Relaxed structures from a DFT study of these cases:
- a Si dangling bond (backed by three Si) with added H near the interface of HfO2/SiO2 on Si(001) (model 2)
- a Si dangling bond (backed by three Si) near the interface of HfO2/SiO2 on Si(001) (model 2)

They can include metastable forms and reference structures, such as a clean host or a free molecule. Learned potentials proposed many of the starting structures, and made any amorphous part.

A periodic cell (H5Hf33O130Si122, charge +1), relaxed in r2SCAN:
290
Lattice="10.8885 0 0 0 10.8885 0 -0.2638 -0.329 39.0348" pbc="T T T"
O 7.935 8.005 0.175
O 2.73 8.083 0.238
O 2.651 2.587 0.334
Si 9.01 9.193 0.521
Si 7.342 1.643 0.598
Si 1.643 6.902 0.553
Si 6.824 6.896 0.642
Si 1.557 1.436 0.703
Si 8.961 3.455 0.682
Si 3.833 9.207 0.703
Si 3.731 3.728 0.763
Si 10.762 8.033 1.69
Si 5.451 2.54 1.816
Si 10.756 2.549 1.926
Si 8.016 5.255 1.872
Si 2.604 5.326 2.039
Si 5.354 8.048 2.048
Si 2.657 10.742 2.006
Si 8.081 10.777 2.009
Si 9.452 6.651 3.164
Si 1.194 9.353 3.216
Si 4.076 1.225 3.275
Si 6.677 3.939 3.282
Si 1.192 3.957 3.314
Si 9.502 1.167 3.357
Si 4.007 6.647 3.369
Si 6.685 9.452 3.363
Si 2.648 2.591 4.605
Si 8.085 2.586 4.619
Si 2.567 8.019 4.614
Si 8.1 8.018 4.588
Si 5.349 5.268 4.697
Si 10.747 5.329 4.652
Si 10.829 10.693 4.692
Si 5.331 10.772 4.723
Si 1.307 1.21 5.992
Si 6.716 1.266 6.013
Si 3.972 3.931 6.041
Si 9.412 3.946 6.016
Si 1.249 6.662 6.012
Si 6.742 6.66 5.984
Si 9.438 9.343 6.02
Si 3.91 9.391 5.99
Si 10.815 2.572 7.341
Si 5.276 7.978 7.292
Si 8.107 10.791 7.33
Si 5.363 2.595 7.4
Si 2.613 5.307 7.384
Si 8.054 5.297 7.387
Si 10.806 8.013 7.398
Si 2.614 10.748 7.4
Si 6.482 9.579 8.492
Si 3.983 1.233 8.729
Si 9.455 1.231 8.74
Si 1.273 3.922 8.735
Si 9.487 6.59 8.733
Si 6.722 3.951 8.779
Si 3.977 6.659 8.769
Si 1.267 9.371 8.766
H 7.303 8.588 9.425
Si 2.649 2.587 10.084
Si 8.133 2.611 10.122
Si 10.806 5.243 10.124
Si 5.348 5.297 10.132
Si 2.628 8.024 10.148
Si 10.765 10.71 10.098
Si 5.306 10.769 10.113
Si 8.299 7.77 10.354
Si 1.271 1.195 11.373
Si 6.772 1.193 11.395
Si 4.013 3.91 11.492
Si 1.236 6.632 11.472
Si 4.016 9.375 11.512
Si 9.476 3.944 11.576
Si 6.706 6.584 11.58
Si 9.453 9.383 11.573
Si 2.593 -0.106 12.774
Si 0.026 2.522 12.822
Si 5.441 2.505 12.778
Si 2.607 5.281 12.807
Si 10.768 7.941 12.909
Si 5.422 8.055 12.899
Si 8.025 10.757 12.864
Si 8.062 5.266 12.987
Si 9.494 1.196 14.134
Si 3.967 1.263 14.112
Si 4.002 6.636 14.119
Si 1.279 9.378 14.128
Si 1.369 3.858 14.246
Si 6.718 3.799 14.285
Si 9.348 6.696 14.401
Si 6.667 9.497 14.351
Si 4.956 4.909 15.349
Si 10.545 4.929 15.415
Si 2.811 8.178 15.408
Si 3.385 3.129 15.456
Si 10.654 10.553 15.463
Si 8.377 2.655 15.58
Si 4.875 10.558 15.575
Si 8.281 8.475 15.73
O 9.421 3.861 15.926
O 3.885 9.3 15.929
O 9.538 9.478 16.024
H 0.412 0.311 16.636
O 0.478 5.323 16.737
O 2.067 7.478 16.664
H 5.259 5.266 16.763
O 5.048 0.427 17.008
O 8.054 1.873 16.962
O 3.791 2.727 17.016
O 7.553 8.334 17.196
Si 1.191 6.473 17.568
Si 4.644 1.703 17.947
O 0.001 7.326 18.236
Si 7.603 1.46 18.477
O 7.535 10.713 18.523
O 6.086 2.091 18.615
O 2.16 5.641 18.561
Si 7.575 9.102 18.645
O 3.872 7.48 19.107
O 3.585 1.508 19.179
O 8.918 8.643 19.417
O 4.218 10.001 19.438
O 6.335 8.509 19.528
O 8.652 2.031 19.566
Si 10.341 7.898 19.641
Si 3.084 6.211 19.748
Si 4.762 8.564 19.917
Si 3.64 0.346 20.281
O 4.212 5.203 20.267
O 0.591 8.77 20.309
O 10.462 3.824 20.58
O 9.944 6.602 20.597
Si 9.653 2.415 20.832
O 6.814 5.796 20.814
O 2.026 6.573 20.947
O 2.224 -0.116 20.965
O 10.737 1.168 21.014
Si 5.435 5.129 21.326
O 4.572 0.715 21.531
O 4.262 8.39 21.465
O 5.564 3.575 21.704
O 6.975 10.473 21.719
Hf 8.273 6.698 21.778
Hf 1.951 8.521 21.768
Si 1.016 0.555 21.944
Hf 0.262 5.247 21.858
O 8.771 2.465 22.199
O 9.12 8.647 22.229
Si 5.702 0.235 22.54
O 6.84 7.978 22.68
Si 7.727 9.379 22.67
O 0.669 10.028 22.71
O 5.091 5.785 22.826
O 1.679 1.585 22.948
O 9.234 5.441 22.879
O 0.574 7.377 23.002
O 0.023 3.694 23.063
O 2.049 5.038 23.153
O 6.117 1.503 23.472
Hf 5.422 3.514 23.645
O 2.929 8.214 23.567
Hf 4.933 7.73 23.661
O 5.415 10.003 23.712
Hf 9.141 3.341 23.945
O 8.192 10.103 24.042
Hf 1.644 3.201 24.143
Hf 10.366 8.891 24.072
O 3.697 2.776 24.325
O 7.217 3.997 24.288
Hf 1.961 6.578 24.504
O 8.947 7.748 25.005
Hf 6.717 0.374 25.238
O -0.104 2.424 25.227
O 3.824 6.54 25.196
O 8.285 1.865 25.281
O 6.157 7.5 25.315
O 0.643 5.235 25.359
O 0.105 10.276 25.441
O 0.657 7.844 25.647
O 5.225 4.336 25.872
O 9.107 4.485 25.939
Hf 9.968 6.348 26.138
O 5.849 1.924 26.155
O 2.073 3.367 26.159
Hf 9.824 0.841 26.297
Hf 3.925 2.674 26.437
Hf 7.186 3.585 26.409
Hf 7.48 8.543 26.506
O 5.739 10.007 26.458
O 8.238 10.464 26.539
Hf 5.169 6.248 26.77
Hf 0.243 3.72 27.039
O 3.314 0.878 27.196
Hf 1.234 9.458 27.182
O 3.107 8.711 27.294
O 6.857 5.22 27.54
O 8.948 7.53 27.513
O 9.735 2.338 27.691
O 0.057 0.057 27.902
O -0.145 5.568 27.878
O 6.224 7.745 27.881
Hf 4.525 10.056 28.148
O 3.817 6.093 28.248
O 7.248 2.781 28.312
O 3.865 3.369 28.343
O 1.124 2.692 28.526
O 0.755 8.059 28.515
O 6.469 10.056 29.107
Hf 2.834 1.709 29.153
Hf 2.73 7.602 29.246
O 2.36 10.218 29.181
Hf 9.928 7.118 29.311
O 4.642 0.815 29.376
Hf 10.481 1.378 29.451
Hf 7.17 4.474 29.533
O 8.607 0.713 29.616
Hf 6.612 1.25 29.565
O 8.884 5.421 29.747
O 4.416 8.56 29.678
Hf 6.365 8.064 29.939
Hf 4.106 4.65 30.005
O 5.901 5.973 30.003
O 8.51 8.365 30.111
O 5.669 3.15 30.273
O 1.424 1.231 30.517
O 2.692 5.946 30.513
O 2.904 3.158 30.823
O 10.488 10.406 30.79
O 10.464 2.843 31.039
O -0.165 6.438 31.018
O 1.863 8.198 31.053
Hf 1.619 10.168 31.175
Hf 8.51 10.268 31.224
O 7.847 3.8 31.386
O 7.026 1.086 31.502
Hf 9.694 4.712 31.578
O 6.742 9.199 31.685
Hf 1.36 2.698 32.022
O 3.367 10.406 32.047
O 4.927 4.681 32.15
Hf 1.559 6.515 32.242
Hf 6.155 2.835 32.325
O 0.805 4.571 32.489
O 5.413 7.37 32.55
O 1.101 0.708 32.911
O 4.733 1.572 32.937
Si 4.749 5.974 33.14
Si 6.169 8.702 33.126
O 8.853 10.319 33.202
Si 4.182 0.109 33.297
O 9.004 5.395 33.287
O 3.191 6.249 33.358
O 0.583 7.611 33.576
O 5.253 9.863 33.773
O 6.608 3.322 34.181
O 7.395 8.407 34.156
Si 1.65 0.898 34.419
O 1.582 2.598 34.377
O 5.617 5.758 34.479
O 3.132 0.316 34.563
Si 8.543 9.519 34.569
Si 9.248 5.155 34.85
O 10.188 3.815 35.001
Si 0.039 7.651 35.077
Si 6.419 4.545 35.19
O 9.903 8.902 35.222
Si 0.803 3.564 35.508
O 10.059 6.362 35.526
O 0.726 0.391 35.635
O 1.644 4.899 35.736
O 7.886 5 35.7
O 7.892 10.399 35.793
O 1.339 7.558 36.089
O 5.502 4.253 36.495
Si 1.936 6.176 36.704
O 0.735 2.669 36.859
O 3.553 6.196 36.902
Si 0.213 1.137 36.983
O 9.5 1.106 37.094
Si 8.333 -0.009 37.26
Si 4.683 5.194 37.51
O 7.099 0.681 38.092
O 1.159 5.883 38.124
O 8.977 9.663 38.152
O 0.83 0.456 38.312
H 9.08 3.523 38.338
O 3.919 4.137 38.447
O 5.745 6.073 38.365
H 4.201 9.473 38.533

A periodic cell (H5Hf33O130Si122, charge +1), relaxed in r2SCAN:
290
Lattice="10.8885 0 0 0 10.8885 0 -0.2638 -0.329 39.0348" pbc="T T T"
O 7.968 7.964 0.195
O 2.739 8.069 0.23
O 2.676 2.574 0.351
Si 1.661 6.882 0.548
Si 9.029 9.167 0.524
Si 7.366 1.622 0.595
Si 6.842 6.864 0.648
Si 1.59 1.411 0.708
Si 8.984 3.436 0.669
Si 3.853 9.183 0.689
Si 3.754 3.713 0.778
Si 10.787 8.016 1.707
Si 5.481 2.513 1.847
Si 10.777 2.531 1.917
Si 8.035 5.214 1.891
Si 5.366 8.026 2.043
Si 2.702 10.718 2.022
Si 8.095 10.756 2.017
Si 2.621 5.315 2.054
Si 9.474 6.624 3.154
Si 1.232 9.331 3.221
Si 4.111 1.205 3.301
Si 9.519 1.161 3.35
Si 1.208 3.934 3.308
Si 6.695 3.907 3.316
Si 4.027 6.633 3.376
Si 6.69 9.431 3.354
Si 2.669 2.57 4.626
Si 2.605 8.011 4.644
Si 8.102 7.986 4.574
Si 8.107 2.535 4.678
Si 5.37 5.251 4.72
Si 10.765 5.312 4.653
Si 10.854 10.691 4.676
Si 5.378 10.747 4.778
Si 9.487 9.293 5.94
Si 1.316 1.198 6.006
Si 9.426 3.95 6.022
Si 1.291 6.62 6.007
Si 6.743 6.657 6.004
Si 3.946 9.37 6.034
Si 6.78 1.19 6.087
Si 4.013 3.891 6.053
Si 10.827 2.591 7.343
Si 5.407 2.548 7.444
Si 2.643 5.276 7.403
Si 8.072 5.305 7.399
Si 5.322 7.992 7.358
Si 10.819 7.977 7.367
Si 2.623 10.739 7.418
Si 8.263 10.538 7.599
H 9.229 9.61 8.434
Si 1.249 3.953 8.748
Si 9.414 6.686 8.744
Si 1.219 9.389 8.749
Si 3.982 1.223 8.754
Si 9.459 1.325 8.773
Si 6.703 3.989 8.789
Si 3.961 6.676 8.768
Si 6.61 9.338 8.777
Si 2.631 2.6 10.095
Si 8.105 2.663 10.148
Si 10.753 5.309 10.11
Si 8.027 8.018 10.132
Si 2.598 8.053 10.146
Si 5.308 10.742 10.117
Si 10.731 10.753 10.114
Si 5.325 5.335 10.151
Si 1.259 1.207 11.384
Si 6.745 1.207 11.393
Si 3.994 3.933 11.487
Si 1.206 6.661 11.463
Si 6.718 6.659 11.526
Si 3.984 9.405 11.524
Si 9.366 9.386 11.504
Si 9.457 3.996 11.579
Si 2.572 -0.083 12.803
Si 0.004 2.55 12.818
Si 5.424 2.534 12.777
Si 2.582 5.306 12.802
Si 10.715 7.986 12.867
Si 5.397 8.066 12.887
Si 8.014 10.779 12.862
Si 8.033 5.325 12.969
Si 9.472 1.226 14.13
Si 3.957 1.291 14.114
Si 3.978 6.661 14.112
Si 1.228 9.397 14.114
Si 1.354 3.876 14.238
Si 6.702 3.845 14.268
Si 6.641 9.514 14.336
Si 9.33 6.736 14.383
Si 4.937 4.94 15.348
Si 10.525 4.961 15.402
Si 2.775 8.203 15.397
Si 3.374 3.153 15.462
Si 10.627 10.584 15.466
Si 8.356 2.691 15.573
Si 4.855 10.578 15.573
Si 8.258 8.503 15.726
O 9.399 3.9 15.92
O 3.842 9.335 15.911
O 9.501 9.521 16.031
H 0.396 0.333 16.638
O 0.466 5.35 16.721
O 2.055 7.508 16.67
H 5.242 5.296 16.762
O 5.032 0.435 17.013
O 8.035 1.908 16.958
O 3.78 2.743 17.021
O 7.536 8.348 17.196
Si 1.177 6.494 17.561
Si 4.632 1.715 17.948
O -0.015 7.34 18.232
Si 7.592 1.478 18.469
O 7.531 10.731 18.516
O 6.073 2.102 18.619
O 2.144 5.656 18.554
Si 7.566 9.119 18.641
O 3.874 7.478 19.106
O 3.574 1.515 19.182
O 8.906 8.656 19.419
O 4.198 10.002 19.435
O 6.328 8.529 19.532
O 8.643 2.044 19.561
Si 10.329 7.909 19.638
Si 3.074 6.214 19.741
Si 4.755 8.569 19.914
Si 3.63 0.351 20.278
O 4.194 5.199 20.264
O 0.581 8.777 20.31
O 10.457 3.828 20.58
O 9.936 6.61 20.591
Si 9.645 2.419 20.826
O 6.798 5.801 20.804
O 2.019 6.579 20.943
O 2.216 -0.112 20.967
O 10.728 1.171 21.009
Si 5.422 5.13 21.317
O 4.566 0.714 21.528
O 4.254 8.395 21.463
O 5.559 3.577 21.697
O 6.972 10.479 21.721
Hf 8.261 6.702 21.765
Hf 1.945 8.526 21.764
Si 1.006 0.559 21.942
Hf 0.253 5.254 21.853
O 8.766 2.467 22.196
O 9.113 8.648 22.229
Si 5.696 0.238 22.54
O 6.832 7.981 22.675
Si 7.72 9.38 22.669
O 0.66 10.032 22.709
O 5.083 5.784 22.82
O 1.668 1.591 22.945
O 9.22 5.445 22.869
O 0.568 7.379 23.001
O 0.015 3.706 23.066
O 2.045 5.041 23.148
O 6.109 1.506 23.473
Hf 5.416 3.521 23.638
O 2.922 8.216 23.565
Hf 4.927 7.732 23.656
O 5.41 10.006 23.711
Hf 9.134 3.342 23.941
O 8.184 10.098 24.045
Hf 1.638 3.206 24.14
Hf 10.361 8.889 24.067
O 3.692 2.779 24.322
O 7.21 3.998 24.287
Hf 1.957 6.579 24.499
O 8.944 7.745 25.005
Hf 6.712 0.374 25.236
O -0.109 2.424 25.223
O 3.821 6.539 25.192
O 8.281 1.865 25.279
O 6.153 7.5 25.31
O 0.643 5.233 25.358
O 0.101 10.273 25.437
O 0.655 7.842 25.647
O 5.221 4.335 25.87
O 9.104 4.484 25.938
Hf 9.966 6.345 26.136
O 5.846 1.921 26.16
O 2.069 3.362 26.157
Hf 9.822 0.839 26.293
Hf 3.923 2.674 26.432
Hf 7.181 3.582 26.406
Hf 7.482 8.542 26.498
O 5.738 10.005 26.457
O 8.236 10.464 26.539
Hf 5.167 6.248 26.764
Hf 0.241 3.716 27.037
O 3.314 0.877 27.196
Hf 1.232 9.45 27.175
O 3.107 8.709 27.29
O 6.853 5.216 27.54
O 8.948 7.527 27.512
O 9.737 2.332 27.69
O 0.061 0.052 27.898
O -0.147 5.564 27.877
O 6.227 7.742 27.875
Hf 4.525 10.054 28.145
O 3.819 6.094 28.247
O 7.253 2.778 28.311
O 3.865 3.369 28.34
O 1.125 2.69 28.526
O 0.757 8.054 28.513
Hf 2.838 1.71 29.149
O 6.472 10.053 29.105
Hf 2.733 7.602 29.244
O 2.364 10.207 29.182
Hf 9.933 7.111 29.308
O 4.645 0.813 29.374
Hf 10.486 1.371 29.447
Hf 7.173 4.471 29.53
O 8.612 0.708 29.616
Hf 6.615 1.245 29.561
O 8.887 5.416 29.747
O 4.421 8.557 29.675
Hf 6.371 8.061 29.929
Hf 4.11 4.65 30.002
O 5.905 5.972 30.003
O 8.516 8.363 30.106
O 5.672 3.147 30.27
O 1.43 1.227 30.514
O 2.697 5.943 30.511
O 2.908 3.157 30.821
O 10.494 10.4 30.786
O 10.468 2.836 31.039
O -0.161 6.43 31.018
O 1.865 8.192 31.055
Hf 1.627 10.162 31.171
Hf 8.517 10.259 31.219
O 7.85 3.795 31.385
O 7.026 1.079 31.5
Hf 9.698 4.703 31.576
O 6.75 9.184 31.685
Hf 1.365 2.69 32.02
O 3.375 10.398 32.045
O 4.934 4.676 32.151
Hf 1.564 6.505 32.239
Hf 6.159 2.828 32.32
O 0.809 4.562 32.489
O 5.412 7.365 32.566
O 1.107 0.697 32.909
O 4.732 1.57 32.937
Si 4.751 5.964 33.146
Si 6.176 8.695 33.128
O 8.868 10.305 33.198
Si 4.19 0.104 33.294
O 9.016 5.378 33.293
O 3.192 6.234 33.363
O 0.592 7.595 33.581
O 5.267 9.864 33.772
O 6.62 3.31 34.177
O 7.403 8.4 34.159
Si 1.658 0.884 34.416
O 1.588 2.583 34.379
O 5.618 5.741 34.487
O 3.14 0.304 34.562
Si 8.557 9.506 34.565
Si 9.258 5.138 34.856
O 10.195 3.797 35.017
Si 0.05 7.633 35.081
Si 6.428 4.529 35.188
O 9.913 8.884 35.225
Si 0.813 3.545 35.514
O 10.07 6.344 35.534
O 0.736 0.374 35.634
O 1.658 4.878 35.739
O 7.893 4.987 35.702
O 7.916 10.394 35.791
O 1.352 7.537 36.094
O 5.514 4.228 36.495
Si 1.949 6.154 36.705
O 0.754 2.649 36.866
O 3.566 6.169 36.916
Si 0.239 1.114 36.989
O 9.528 1.079 37.123
Si 8.353 -0.031 37.262
Si 4.705 5.171 37.513
O 7.116 0.656 38.092
O 1.172 5.859 38.126
O 8.983 9.63 38.151
O 0.876 0.433 38.312
H 9.085 3.521 38.325
O 5.773 6.052 38.362
O 3.958 4.113 38.466
H 4.215 9.447 38.515

A periodic cell (H5Hf33O130Si122, net moment 1 μB), relaxed in r2SCAN:
290
Lattice="10.8885 0 0 0 10.8885 0 -0.2638 -0.329 39.0348" pbc="T T T"
O 7.948 7.983 0.173
O 2.737 8.063 0.239
O 2.657 2.571 0.335
Si 9.017 9.173 0.54
Si 7.346 1.625 0.623
Si 1.646 6.887 0.575
Si 1.567 1.419 0.72
Si 8.965 3.434 0.706
Si 6.836 6.878 0.659
Si 3.838 9.186 0.722
Si 3.738 3.708 0.778
Si 10.77 8.019 1.716
Si 5.454 2.521 1.838
Si 10.763 2.525 1.943
Si 8.021 5.236 1.892
Si 2.663 10.723 2.023
Si 8.084 10.754 2.025
Si 2.611 5.308 2.05
Si 5.365 8.03 2.061
Si 9.456 6.635 3.185
Si 1.207 9.335 3.246
Si 4.082 1.202 3.297
Si 1.199 3.936 3.326
Si 6.685 3.918 3.305
Si 9.509 1.142 3.375
Si 4.018 6.628 3.381
Si 6.69 9.432 3.385
Si 2.652 2.57 4.622
Si 8.087 2.553 4.641
Si 2.599 8.007 4.637
Si 8.106 8.001 4.614
Si 5.355 5.25 4.714
Si 10.758 5.309 4.663
Si 10.828 10.669 4.718
Si 5.34 10.755 4.75
Si 1.313 1.188 6.01
Si 6.737 1.225 6.048
Si 9.422 3.921 6.021
Si 1.274 6.64 6.01
Si 6.736 6.646 6.006
Si 3.946 9.362 6.034
Si 3.98 3.907 6.056
Si 9.436 9.327 6.056
Si 10.813 2.548 7.357
Si 5.371 2.567 7.409
Si 2.62 5.288 7.391
Si 8.058 5.271 7.383
Si 5.33 7.988 7.359
Si 10.814 7.968 7.399
Si 2.62 10.724 7.416
Si 8.064 10.72 7.396
Si 4 1.201 8.744
Si 9.445 1.198 8.74
Si 1.266 3.916 8.739
Si 9.461 6.58 8.736
Si 6.657 9.372 8.726
Si 6.72 3.939 8.784
Si 3.983 6.647 8.764
Si 1.255 9.353 8.776
H 9.153 8.753 8.946
Si 2.661 2.582 10.078
Si 8.131 2.594 10.121
Si 10.787 5.245 10.123
Si 5.358 5.307 10.134
Si 2.635 8.018 10.147
Si 8.128 8.079 10.051
Si 5.333 10.722 10.098
Si 10.755 10.7 10.12
Si 1.27 1.202 11.367
Si 6.756 1.183 11.392
Si 4.015 3.918 11.483
Si 1.224 6.636 11.462
Si 6.75 6.658 11.488
Si 4.01 9.389 11.514
Si 9.467 3.944 11.57
Si 9.405 9.37 11.557
Si 2.584 -0.1 12.775
Si 0.025 2.531 12.818
Si 5.439 2.512 12.765
Si 2.603 5.288 12.793
Si 8.051 5.309 12.932
Si 10.741 7.953 12.881
Si 5.435 8.06 12.863
Si 8.028 10.768 12.865
Si 9.495 1.204 14.133
Si 3.967 1.271 14.105
Si 4.015 6.645 14.089
Si 1.26 9.375 14.111
Si 6.723 3.827 14.246
Si 1.368 3.871 14.242
Si 6.661 9.502 14.338
Si 9.342 6.703 14.379
Si 4.958 4.918 15.327
Si 3.387 3.139 15.442
Si 10.535 4.942 15.402
Si 2.814 8.184 15.374
Si 10.649 10.553 15.457
Si 8.372 2.675 15.555
Si 4.871 10.561 15.56
Si 8.277 8.479 15.711
O 9.416 3.875 15.93
O 3.869 9.312 15.926
O 9.526 9.488 16.036
H 0.412 0.3 16.636
O 2.098 7.462 16.644
O 0.442 5.343 16.745
H 5.26 5.273 16.744
O 5.049 0.421 17.009
O 8.038 1.901 16.951
O 3.792 2.734 17.013
O 7.555 8.333 17.194
Si 1.193 6.488 17.541
Si 4.643 1.705 17.929
O 0.03 7.378 18.219
Si 7.6 1.471 18.456
O 7.556 10.722 18.521
O 6.08 2.085 18.623
O 2.139 5.652 18.564
Si 7.579 9.11 18.627
O 3.886 7.47 19.112
O 3.584 1.51 19.171
O 8.905 8.63 19.432
O 4.198 9.993 19.442
O 6.339 8.531 19.531
O 8.647 2.043 19.559
Si 10.352 7.917 19.621
Si 3.075 6.212 19.739
Si 4.768 8.564 19.913
Si 3.64 0.354 20.27
O 4.186 5.192 20.275
O 0.583 8.793 20.32
O 10.47 3.822 20.586
O 9.966 6.61 20.573
Si 9.649 2.414 20.817
O 6.793 5.811 20.792
O 2.025 6.589 20.946
O 2.228 -0.105 20.973
O 10.733 1.166 21.005
Si 5.425 5.132 21.312
O 4.576 0.719 21.522
O 4.271 8.39 21.467
O 5.573 3.58 21.698
Hf 8.27 6.724 21.72
O 6.985 10.49 21.726
Hf 0.256 5.263 21.84
Hf 1.955 8.534 21.759
Si 1.013 0.565 21.939
O 8.78 2.465 22.196
O 9.123 8.661 22.235
Si 5.703 0.248 22.536
O 6.841 7.986 22.665
Si 7.726 9.386 22.672
O 0.673 10.043 22.717
O 9.208 5.464 22.834
O 5.089 5.783 22.821
O 1.664 1.61 22.939
O 0.575 7.388 23.003
O 0.01 3.738 23.083
O 2.053 5.049 23.149
O 6.109 1.516 23.474
Hf 5.416 3.536 23.637
Hf 4.934 7.738 23.645
O 2.931 8.225 23.564
O 5.415 10.014 23.707
Hf 9.129 3.349 23.936
Hf 1.637 3.218 24.14
Hf 10.369 8.896 24.064
O 8.18 10.1 24.054
O 3.694 2.792 24.323
O 7.211 4.008 24.288
Hf 1.964 6.588 24.495
O 8.952 7.755 25.008
Hf 6.709 0.384 25.235
O -0.11 2.433 25.223
O 3.827 6.548 25.189
O 8.281 1.874 25.278
O 6.158 7.512 25.306
O 0.654 5.246 25.367
O 0.099 10.283 25.44
O 0.662 7.854 25.647
O 5.223 4.346 25.873
O 9.108 4.498 25.933
Hf 9.974 6.358 26.14
O 5.847 1.932 26.163
O 2.068 3.366 26.158
Hf 9.821 0.85 26.294
Hf 3.924 2.685 26.433
Hf 7.184 3.594 26.406
Hf 7.486 8.554 26.494
O 5.735 10.016 26.455
O 8.233 10.478 26.544
Hf 5.172 6.262 26.763
Hf 0.241 3.726 27.037
O 3.315 0.888 27.195
Hf 1.232 9.465 27.176
O 3.106 8.724 27.29
O 6.859 5.23 27.536
O 8.952 7.542 27.512
O 9.735 2.344 27.69
O 0.059 0.065 27.9
O -0.148 5.573 27.882
O 6.233 7.755 27.874
Hf 4.524 10.069 28.145
O 3.821 6.108 28.242
O 7.253 2.791 28.311
O 3.862 3.381 28.34
O 1.123 2.701 28.527
O 0.756 8.068 28.513
O 6.467 10.068 29.103
Hf 2.836 1.721 29.153
Hf 2.732 7.614 29.244
O 2.363 10.228 29.182
Hf 9.929 7.129 29.312
O 4.644 0.829 29.374
Hf 10.484 1.384 29.452
Hf 7.172 4.485 29.53
O 8.611 0.721 29.616
Hf 6.616 1.26 29.563
O 8.882 5.435 29.749
O 4.42 8.57 29.672
Hf 6.371 8.077 29.931
Hf 4.107 4.661 30.003
O 5.903 5.986 29.998
O 8.513 8.379 30.11
O 5.671 3.16 30.267
O 1.428 1.24 30.518
O 2.693 5.956 30.505
O 2.906 3.168 30.822
O 10.491 10.417 30.791
O 10.465 2.846 31.044
O -0.162 6.447 31.017
O 1.865 8.208 31.052
Hf 1.624 10.178 31.179
Hf 8.513 10.282 31.235
O 7.85 3.806 31.379
O 7.031 1.094 31.5
Hf 9.698 4.719 31.577
O 6.747 9.207 31.681
Hf 1.363 2.704 32.028
O 3.375 10.411 32.044
O 4.933 4.692 32.144
Hf 1.562 6.523 32.243
Hf 6.158 2.847 32.323
O 0.809 4.579 32.481
O 5.417 7.381 32.547
O 1.11 0.71 32.912
O 4.735 1.581 32.925
Si 4.756 5.983 33.138
Si 6.177 8.71 33.125
O 8.853 10.327 33.209
Si 4.189 0.118 33.294
O 9.007 5.396 33.283
O 3.198 6.256 33.349
O 0.593 7.613 33.58
O 5.263 9.875 33.768
O 6.606 3.332 34.175
O 7.404 8.41 34.15
Si 1.656 0.903 34.424
O 1.583 2.603 34.373
O 5.627 5.766 34.473
O 3.141 0.327 34.558
Si 8.548 9.522 34.581
Si 9.251 5.155 34.85
O 10.192 3.816 34.993
Si 0.05 7.65 35.085
Si 6.417 4.55 35.194
O 9.915 8.903 35.216
Si 0.804 3.564 35.517
O 10.058 6.365 35.52
O 0.739 0.39 35.636
O 1.641 4.9 35.741
O 7.888 5 35.694
O 7.896 10.387 35.807
O 1.347 7.55 36.094
O 5.496 4.253 36.488
Si 1.939 6.169 36.727
O 0.733 2.663 36.857
O 3.557 6.18 36.913
Si 0.221 1.126 36.995
O 9.509 1.086 37.088
Si 8.34 -0.025 37.283
Si 4.687 5.18 37.531
O 7.108 0.669 38.103
O 1.154 5.877 38.134
O 8.986 9.644 38.161
O 0.844 0.447 38.315
H 9.079 3.493 38.356
O 5.758 6.053 38.373
O 3.928 4.11 38.45
H 4.202 9.454 38.55
